Relaxed surfaces of Bi2PdCu3O7 (P2/m)

Miller indices refer to the conventional cell with roughly a = 7.0 Å, b = 5.5 Å, c = 9.1 Å, beta = 107.8°. A slab's termination, or an adsorbate's site, needn't be the most stable one. Unless it was free, the lattice is the bulk crystal's, which may come from another functional.

A (10-1) slab (16 Bi, 24 Cu, 56 O and 8 Pd atoms), relaxed in r2SCAN with the first 38 atoms held:
104
Lattice="5.3611 0 0 0 19.3911 0 0 0 26.0376" pbc="T T F"
Cu 0 7.91 10.6
Cu 0 17.606 10.6
Cu 0 1.7 10.896
Cu 0 11.396 10.896
O 1.336 4.257 11.694
O 4.025 4.257 11.694
O 1.336 13.953 11.694
O 4.025 13.953 11.694
Bi 2.681 6.226 11.927
Bi 2.681 15.922 11.927
Cu 2.681 2.894 11.999
O 1.318 8.204 11.977
O 4.043 8.204 11.977
Cu 2.681 12.59 11.999
O 1.318 17.9 11.977
O 4.043 17.9 11.977
Pd 2.681 9.685 12.179
Pd 2.681 19.38 12.179
O 1.311 1.499 12.365
O 4.05 1.499 12.365
O 1.311 11.195 12.365
O 4.05 11.195 12.365
Bi 0 4.267 13.672
Bi 0 13.963 13.672
Cu 0 1.277 13.821
O 1.309 6.125 13.821
O 4.052 6.125 13.821
Cu 0 10.972 13.821
O 1.309 15.82 13.821
O 4.052 15.82 13.821
Bi 0 7.982 13.971
Bi 0 17.677 13.971
O 1.311 1.054 15.278
O 4.05 1.054 15.278
O 1.311 10.75 15.278
O 4.05 10.75 15.278
Pd 2.681 2.564 15.464
Pd 2.681 12.26 15.464
O 1.288 0.033 7.402
O 4.073 0.033 7.402
Bi 0 7.966 7.383
O 1.288 9.728 7.402
O 4.073 9.728 7.402
Bi 0 17.662 7.383
Bi 0 1.783 7.664
Cu 0 5.124 7.677
Bi 0 11.478 7.664
Cu 0 14.819 7.677
O 1.385 4.647 8.867
O 3.976 4.647 8.867
O 1.385 14.342 8.867
O 3.976 14.342 8.867
Pd 2.681 6.165 8.965
Pd 2.681 15.86 8.965
O 1.279 7.646 9.11
O 4.082 7.646 9.11
O 1.279 17.341 9.11
O 4.082 17.341 9.11
Cu 2.681 3.23 9.236
Bi 2.681 9.617 9.188
Cu 2.681 12.926 9.236
Bi 2.681 19.313 9.188
O 1.285 1.868 9.412
O 4.076 1.868 9.412
O 1.285 11.563 9.412
O 4.076 11.563 9.412
Cu 0 4.456 10.326
Cu 0 14.152 10.326
Cu 2.681 9.372 15.639
Cu 2.681 19.068 15.639
O 1.285 4.011 15.679
O 4.076 4.011 15.679
Bi 2.681 6.069 15.741
O 1.285 13.707 15.679
O 4.076 13.707 15.679
Bi 2.681 15.765 15.741
O 1.326 7.979 15.883
O 4.035 7.979 15.883
O 1.326 17.674 15.883
O 4.035 17.674 15.883
Cu 0 0.837 16.795
Cu 0 10.532 16.795
Cu 0 3.995 17.056
Cu 0 13.69 17.056
Cu 0 7.649 17.301
Cu 0 17.345 17.301
O 1.409 0.628 18.063
O 3.952 0.628 18.063
O 1.409 10.324 18.063
O 3.952 10.324 18.063
O 1.353 4.06 18.336
O 4.008 4.06 18.336
Cu 2.681 8.816 18.258
O 1.353 13.756 18.336
O 4.008 13.756 18.336
Cu 2.681 18.512 18.258
Pd 2.681 5.665 18.397
Pd 2.681 15.361 18.397
O 1.45 7.334 18.478
O 3.911 7.334 18.478
O 1.45 17.03 18.478
O 3.911 17.03 18.478
Bi 2.681 2.261 18.848
Bi 2.681 11.957 18.848
